Relaxed structures: P-3m1 SrMg2Sb2(0001) on F-43m LiZnP(110)

5 cells of SrMg2Sb2(0001) on 4 of LiZnP(110), with [1-100] along [1-10]; the film is strained by −1.5% and −3.4% in the plane and +1.5% along its normal. The learned potential PET-MAD placed the film on the substrate, for up to three pairs of terminations. DFT then relaxed up to 6 Å on each side of the interface, with the rest of the substrate held and the rest of the film rigid, and the same atoms of each slab alone.

The interface (44 Li, 30 Mg, 44 P, 30 Sb, 15 Sr and 44 Zn atoms), relaxed in r2SCAN+rVV10:
207
Lattice="-8.0461 0 0 -4.023 -11.3789 0 0 0 57.6" pbc="T T F"
Li -8.044 -5.754 6.743
Li -4.021 -5.754 6.743
Li -8.044 -0.064 6.743
Li -4.021 -0.064 6.743
P -10.056 -9.965 6.934
P -6.033 -9.965 6.934
P -6.033 -4.276 6.934
P -2.01 -4.276 6.934
Zn -8.046 -8.874 7.376
Zn -4.023 -8.874 7.376
Zn -8.046 -3.185 7.376
Zn -4.023 -3.185 7.376
Zn -10.056 -11.332 8.93
Zn -6.033 -11.332 8.93
P -8.045 -7.074 8.929
P -4.022 -7.074 8.929
Zn -6.033 -5.643 8.93
Zn -2.01 -5.643 8.93
P -8.045 -1.385 8.929
P -4.022 -1.385 8.929
Li -10.057 -8.486 9.032
Li -6.034 -8.486 9.032
Li -6.034 -2.797 9.032
Li -2.011 -2.797 9.032
P -10.057 -9.962 10.986
P -6.034 -9.962 10.986
Zn -8.046 -8.547 10.979
Zn -4.023 -8.547 10.979
Li -8.044 -5.697 10.97
Li -4.021 -5.697 10.97
P -6.034 -4.273 10.986
P -2.011 -4.273 10.986
Zn -8.046 -2.858 10.979
Zn -4.023 -2.858 10.979
Li -8.044 -0.007 10.97
Li -4.021 -0.007 10.97
Li -10.058 -8.534 12.975
Li -6.034 -8.534 12.975
P -8.046 -7.112 12.975
P -4.023 -7.112 12.975
Zn -6.034 -5.689 12.975
Zn -2.012 -5.689 12.975
Li -6.035 -2.845 12.975
Li -2.011 -2.845 12.975
P -8.046 -1.422 12.975
P -4.023 -1.422 12.975
Zn -6.035 0 12.975
Zn -2.011 0 12.975
P -10.058 -9.957 14.986
P -6.035 -9.957 14.986
Zn -8.046 -8.534 14.986
Zn -4.023 -8.534 14.986
Li -8.046 -5.689 14.986
Li -4.023 -5.689 14.986
P -6.035 -4.267 14.986
P -2.011 -4.267 14.986
Zn -8.046 -2.845 14.986
Zn -4.023 -2.845 14.986
Li -4.023 0 14.986
Li 0 0 14.986
Li -10.058 -8.534 16.998
Li -6.034 -8.534 16.998
P -8.046 -7.112 16.998
P -4.023 -7.112 16.998
Zn -6.034 -5.689 16.998
Zn -2.012 -5.689 16.998
Li -6.035 -2.845 16.998
Li -2.011 -2.845 16.998
P -8.046 -1.422 16.998
P -4.023 -1.422 16.998
Zn -6.035 0 16.998
Zn -2.011 0 16.998
P -10.058 -9.957 19.009
P -6.035 -9.957 19.009
Zn -8.046 -8.534 19.009
Zn -4.023 -8.534 19.009
Li -8.046 -5.689 19.009
Li -4.023 -5.689 19.009
P -6.035 -4.267 19.009
P -2.011 -4.267 19.009
Zn -8.046 -2.845 19.009
Zn -4.023 -2.845 19.009
Li -4.023 0 19.009
Li 0 0 19.009
Li -10.058 -8.534 21.021
Li -6.034 -8.534 21.021
P -8.046 -7.112 21.021
P -4.023 -7.112 21.021
Zn -6.034 -5.689 21.021
Zn -2.011 -5.689 21.021
Li -6.035 -2.845 21.021
Li -2.011 -2.845 21.021
P -8.046 -1.422 21.021
P -4.023 -1.422 21.021
Zn -6.035 0 21.021
Zn -2.011 0 21.021
P -10.057 -9.954 23.005
P -6.035 -9.972 23.009
Zn -8.043 -8.551 23.015
Zn -4.027 -8.54 23.034
Li -8.041 -5.684 23.01
Li -4.033 -5.696 23.04
P -6.037 -4.266 23.014
P -2.014 -4.261 23.007
Zn -4.039 -2.857 23.031
Zn -8.033 -2.847 23.033
Li -8.041 -0.012 23.042
Li -4.027 -0.016 23.037
Zn -10.057 -11.365 25.016
Li -10.123 -8.483 24.966
Li -5.979 -8.512 24.969
P -8.037 -7.072 25.02
Zn -2.016 -5.693 24.997
Li -6.096 -2.884 25.032
Li -1.969 -2.785 24.965
Zn -2.011 -0.033 25.031
P -4.041 -7.066 25.097
Zn -6.034 -5.659 25.057
P -8.018 -1.404 25.093
P -4.054 -1.411 25.082
Zn -8.036 -8.802 26.602
Zn -4.046 -3.173 26.667
P -6.056 -9.994 26.912
P -10.079 -9.89 26.936
P -1.993 -4.226 26.89
Zn -4.09 -8.66 27.032
P -6.029 -4.349 27.092
Zn -8.028 -2.927 27.074
Li -8.196 -5.838 27.294
Li -3.78 -5.838 27.319
Li -7.95 -0.118 27.268
Li -8.116 -11.376 27.409
Mg -9.742 -8.805 29.267
Mg -5.869 -5.907 29.321
Mg -5.832 -10.632 29.358
Mg -1.837 -4.103 29.398
Mg -5.653 -1.923 29.503
Sb -8.391 -1.695 29.75
Sb -4.38 -8.295 29.938
Sb -8.449 -6.412 30.108
Sb -8.386 -10.983 30.35
Sb -4.33 -4.018 30.586
Sr -11.084 -10.837 32.212
Sr -7.024 -8.555 32.226
Sr -2.98 -6.351 32.294
Sr -7.09 -4.043 32.286
Sr -2.952 -1.742 32.337
Sb -5.675 -10.859 34.315
Sb -9.698 -8.583 34.315
Sb -5.675 -6.307 34.315
Sb -1.652 -4.032 34.315
Sb -5.675 -1.756 34.315
Mg -8.34 -10.859 35.241
Mg -4.317 -8.583 35.241
Mg -8.34 -6.307 35.241
Mg -4.317 -4.032 35.241
Mg -8.34 -1.756 35.241
Mg -5.688 -10.86 37.227
Mg -9.711 -8.584 37.227
Mg -5.688 -6.308 37.227
Mg -1.665 -4.033 37.227
Mg -5.688 -1.757 37.227
Sb -8.354 -10.86 38.154
Sb -4.332 -8.584 38.154
Sb -8.354 -6.308 38.154
Sb -4.332 -4.032 38.154
Sb -8.354 -1.757 38.154
Sr -11.037 -10.86 40.208
Sr -7.014 -8.584 40.208
Sr -2.991 -6.309 40.208
Sr -7.014 -4.033 40.208
Sr -2.991 -1.757 40.208
Sb -5.675 -10.859 42.26
Sb -9.698 -8.583 42.26
Sb -5.675 -6.307 42.26
Sb -1.652 -4.032 42.26
Sb -5.675 -1.756 42.26
Mg -8.34 -10.859 43.186
Mg -4.317 -8.583 43.186
Mg -8.34 -6.307 43.186
Mg -4.317 -4.032 43.186
Mg -8.34 -1.756 43.186
Mg -5.688 -10.86 45.173
Mg -9.711 -8.584 45.173
Mg -5.688 -6.308 45.173
Mg -1.665 -4.033 45.173
Mg -5.688 -1.757 45.173
Sb -8.354 -10.86 46.1
Sb -4.332 -8.584 46.1
Sb -8.354 -6.308 46.1
Sb -4.332 -4.032 46.1
Sb -8.354 -1.757 46.1
Sr -11.023 -10.862 48.137
Sr -7 -8.586 48.137
Sr -2.977 -6.31 48.137
Sr -7 -4.034 48.137
Sr -2.977 -1.758 48.137
Sb -5.661 -10.862 50.272
Sb -9.684 -8.586 50.272
Sb -5.661 -6.311 50.272
Sb -1.638 -4.035 50.272
Sb -5.661 -1.759 50.272
Mg -8.326 -10.86 50.912
Mg -4.303 -8.584 50.912
Mg -8.326 -6.308 50.912
Mg -4.303 -4.033 50.912
Mg -8.326 -1.757 50.912

The strained slab of P-3m1 SrMg2Sb2(0001) alone (30 Mg, 30 Sb and 15 Sr atoms), relaxed in r2SCAN+rVV10:
75
Lattice="-8.0461 0 0 -4.023 -11.3789 0 0 0 34.56" pbc="T T F"
Mg -5.718 -10.855 6.574
Mg -9.741 -8.578 6.573
Mg -5.717 -6.302 6.573
Mg -1.696 -4.026 6.574
Mg -5.718 -1.752 6.574
Sb -8.381 -10.855 7.218
Sb -4.357 -8.58 7.221
Sb -8.38 -6.302 7.219
Sb -4.357 -4.027 7.224
Sb -8.38 -1.751 7.222
Sr -11.058 -10.857 9.352
Sr -7.035 -8.581 9.352
Sr -3.012 -6.305 9.353
Sr -7.035 -4.03 9.352
Sr -3.012 -1.753 9.352
Sb -5.682 -10.857 11.39
Sb -9.705 -8.581 11.39
Sb -5.682 -6.305 11.39
Sb -1.659 -4.029 11.39
Sb -5.682 -1.754 11.39
Mg -8.347 -10.857 12.316
Mg -4.324 -8.581 12.316
Mg -8.347 -6.305 12.316
Mg -4.324 -4.029 12.316
Mg -8.347 -1.754 12.316
Mg -5.695 -10.858 14.303
Mg -9.718 -8.582 14.303
Mg -5.695 -6.306 14.303
Mg -1.672 -4.03 14.303
Mg -5.695 -1.755 14.303
Sb -8.362 -10.857 15.23
Sb -4.339 -8.582 15.23
Sb -8.362 -6.306 15.23
Sb -4.339 -4.03 15.23
Sb -8.362 -1.755 15.23
Sr -11.044 -10.858 17.283
Sr -7.021 -8.582 17.283
Sr -2.998 -6.306 17.283
Sr -7.021 -4.03 17.283
Sr -2.998 -1.755 17.283
Sb -5.682 -10.857 19.335
Sb -9.705 -8.581 19.335
Sb -5.682 -6.305 19.335
Sb -1.659 -4.029 19.335
Sb -5.682 -1.754 19.335
Mg -8.347 -10.857 20.261
Mg -4.324 -8.581 20.261
Mg -8.347 -6.305 20.261
Mg -4.324 -4.029 20.261
Mg -8.347 -1.754 20.261
Mg -5.695 -10.858 22.248
Mg -9.718 -8.582 22.248
Mg -5.695 -6.306 22.248
Mg -1.672 -4.03 22.248
Mg -5.695 -1.755 22.248
Sb -8.362 -10.857 23.175
Sb -4.339 -8.582 23.175
Sb -8.362 -6.306 23.175
Sb -4.339 -4.03 23.175
Sb -8.362 -1.755 23.175
Sr -11.03 -10.859 25.213
Sr -7.007 -8.584 25.213
Sr -2.984 -6.308 25.213
Sr -7.007 -4.032 25.213
Sr -2.984 -1.756 25.213
Sb -5.668 -10.86 27.347
Sb -9.691 -8.584 27.347
Sb -5.668 -6.308 27.347
Sb -1.645 -4.032 27.347
Sb -5.668 -1.757 27.347
Mg -8.333 -10.858 27.987
Mg -4.31 -8.582 27.987
Mg -8.333 -6.306 27.987
Mg -4.31 -4.03 27.987
Mg -8.333 -1.755 27.987
